Relaxed structures from a DFT study of the reaction CH3* + H* → CH4(g) (recombinative desorption) at two bonded surface atoms (Sc-CH3 and N-H) on otherwise clean GaN(10-10)

They can include metastable forms and reference structures, such as a clean host or a free molecule. Learned potentials proposed many of the starting structures, and made any amorphous part.

A slab (CGa47H20N48Sc), relaxed in r2SCAN+rVV10 with the first 48 atoms held:
117
Lattice="12.7076 0 0 0 10.3482 0 0 0 25" pbc="T T F"
H 0 4.658 6
H 3.177 4.658 6
H 6.354 4.658 6
H 9.531 4.658 6
H 0 9.832 6
H 3.177 9.832 6
H 6.354 9.832 6
H 9.531 9.832 6
H 0 2.281 6.529
H 3.177 2.281 6.529
H 6.354 2.281 6.529
H 9.531 2.281 6.529
H 0 7.455 6.529
H 3.177 7.455 6.529
H 6.354 7.455 6.529
H 9.531 7.455 6.529
Ga 0 0 7.483
Ga 3.177 0 7.483
Ga 6.354 0 7.483
Ga 9.531 0 7.483
N 0 1.949 7.483
N 3.177 1.949 7.483
N 6.354 1.949 7.483
N 9.531 1.949 7.483
Ga 0 5.174 7.483
Ga 3.177 5.174 7.483
Ga 6.354 5.174 7.483
Ga 9.531 5.174 7.483
N 0 7.123 7.483
N 3.177 7.123 7.483
N 6.354 7.123 7.483
N 9.531 7.123 7.483
Ga 1.589 2.587 8.4
Ga 4.765 2.587 8.4
Ga 7.942 2.587 8.4
Ga 11.119 2.587 8.4
N 1.589 4.536 8.4
N 4.765 4.536 8.4
N 7.942 4.536 8.4
N 11.119 4.536 8.4
Ga 1.589 7.761 8.4
Ga 4.765 7.761 8.4
Ga 7.942 7.761 8.4
Ga 11.119 7.761 8.4
N 1.589 9.71 8.4
N 4.765 9.71 8.4
N 7.942 9.71 8.4
N 11.119 9.71 8.4
N 1.595 1.933 10.218
N 4.765 1.927 10.224
N 7.936 1.933 10.218
N 11.119 1.924 10.218
Ga 1.589 5.126 10.247
Ga 4.765 5.133 10.237
Ga 7.942 5.126 10.247
Ga 11.119 5.131 10.248
N 1.589 7.092 10.222
N 4.765 7.096 10.219
N 7.942 7.092 10.222
N 11.119 7.097 10.221
Ga 1.584 10.319 10.239
Ga 4.765 10.315 10.24
Ga 7.947 10.319 10.239
Ga 11.119 10.309 10.245
Ga 0.002 2.581 11.106
Ga 9.529 2.581 11.106
Ga 0 7.764 11.105
Ga 3.176 7.76 11.101
Ga 6.355 7.76 11.101
Ga 9.531 7.764 11.105
N 3.173 9.691 11.144
N 6.358 9.691 11.144
Ga 3.191 2.574 11.151
Ga 6.34 2.574 11.151
N 0.002 4.52 11.167
N 3.191 4.522 11.174
N 6.34 4.522 11.174
N 9.529 4.52 11.167
N 0.001 9.699 11.163
N 9.53 9.699 11.163
N 3.117 1.91 12.986
N 6.413 1.91 12.986
N 9.549 1.907 12.998
N 12.689 1.907 12.998
Ga 3.162 5.127 13.048
Ga 6.368 5.127 13.048
N 3.194 7.089 13.007
N 6.337 7.089 13.007
N 9.532 7.078 12.993
N 12.706 7.078 12.993
Ga 3.13 10.325 13.039
Ga 6.401 10.325 13.039
Ga 9.533 5.136 13.089
Ga 12.706 5.136 13.089
Ga 9.535 10.309 13.091
Ga 12.703 10.309 13.092
Ga 1.565 2.729 13.629
Ga 7.965 2.73 13.629
Ga 11.119 2.734 13.641
Ga 1.587 7.892 13.634
Ga 7.944 7.892 13.634
Ga 11.119 7.898 13.636
Ga 4.765 7.978 13.618
N 4.766 9.781 13.85
N 1.593 4.527 13.897
N 4.765 4.489 13.909
N 7.938 4.528 13.898
N 11.119 4.525 13.9
N 1.582 9.679 13.891
N 7.949 9.679 13.891
N 11.119 9.686 13.896
Sc 4.765 2.352 14.208
H 4.765 4.829 14.875
C 4.758 2.166 16.405
H 4.726 1.112 16.706
H 5.657 2.602 16.862
H 3.9 2.663 16.876

A slab (Ga47H16N48Sc), relaxed in r2SCAN+rVV10 with the first 48 atoms held:
112
Lattice="12.7076 0 0 0 10.3482 0 0 0 25" pbc="T T F"
H 0 4.658 6
H 3.177 4.658 6
H 6.354 4.658 6
H 9.531 4.658 6
H 0 9.832 6
H 3.177 9.832 6
H 6.354 9.832 6
H 9.531 9.832 6
H 0 2.281 6.529
H 3.177 2.281 6.529
H 6.354 2.281 6.529
H 9.531 2.281 6.529
H 0 7.455 6.529
H 3.177 7.455 6.529
H 6.354 7.455 6.529
H 9.531 7.455 6.529
Ga 0 0 7.483
Ga 3.177 0 7.483
Ga 6.354 0 7.483
Ga 9.531 0 7.483
N 0 1.949 7.483
N 3.177 1.949 7.483
N 6.354 1.949 7.483
N 9.531 1.949 7.483
Ga 0 5.174 7.483
Ga 3.177 5.174 7.483
Ga 6.354 5.174 7.483
Ga 9.531 5.174 7.483
N 0 7.123 7.483
N 3.177 7.123 7.483
N 6.354 7.123 7.483
N 9.531 7.123 7.483
Ga 1.589 2.587 8.4
Ga 4.765 2.587 8.4
Ga 7.942 2.587 8.4
Ga 11.119 2.587 8.4
N 1.589 4.536 8.4
N 4.765 4.536 8.4
N 7.942 4.536 8.4
N 11.119 4.536 8.4
Ga 1.589 7.761 8.4
Ga 4.765 7.761 8.4
Ga 7.942 7.761 8.4
Ga 11.119 7.761 8.4
N 1.589 9.71 8.4
N 4.765 9.71 8.4
N 7.942 9.71 8.4
N 11.119 9.71 8.4
N 1.598 1.929 10.219
N 4.765 1.924 10.223
N 7.933 1.929 10.219
N 11.119 1.921 10.215
Ga 1.591 5.129 10.248
Ga 4.765 5.13 10.243
Ga 7.94 5.129 10.248
Ga 11.119 5.132 10.246
N 1.589 7.095 10.222
N 4.765 7.095 10.219
N 7.942 7.095 10.222
N 11.119 7.098 10.221
Ga 1.589 10.315 10.242
Ga 4.765 10.312 10.241
Ga 7.942 10.315 10.242
Ga 11.119 10.307 10.245
Ga 0.002 2.582 11.095
Ga 3.195 2.592 11.139
Ga 6.336 2.592 11.139
Ga 9.529 2.582 11.095
Ga 3.18 7.749 11.109
Ga 6.351 7.749 11.109
Ga 0.001 7.762 11.104
Ga 9.529 7.762 11.104
N 0 4.519 11.164
N 3.18 4.529 11.167
N 6.35 4.529 11.167
N 9.531 4.519 11.164
N 0.002 9.697 11.164
N 3.178 9.686 11.155
N 6.353 9.686 11.155
N 9.529 9.697 11.164
N 3.139 1.907 12.985
N 6.392 1.907 12.985
N 9.549 1.9 12.986
N 12.689 1.9 12.986
N 0.001 7.079 12.994
N 3.199 7.08 13.014
N 6.332 7.08 13.014
N 9.53 7.079 12.994
Ga 3.146 10.317 13.046
Ga 6.385 10.317 13.047
Ga 0.002 5.135 13.085
Ga 3.212 5.103 13.09
Ga 6.319 5.103 13.09
Ga 9.529 5.135 13.085
Ga 9.533 10.303 13.088
Ga 12.705 10.303 13.088
Ga 1.563 2.733 13.597
Ga 7.967 2.733 13.597
Ga 11.119 2.734 13.628
Ga 1.594 7.888 13.631
Ga 7.937 7.888 13.631
Ga 11.119 7.897 13.633
Ga 4.765 7.957 13.645
N 4.765 4.394 13.881
N 1.595 4.521 13.891
N 7.936 4.521 13.891
N 11.119 4.523 13.896
N 1.587 9.68 13.895
N 7.944 9.679 13.895
N 11.119 9.686 13.897
N 4.765 9.771 13.902
Sc 4.766 2.48 14.13
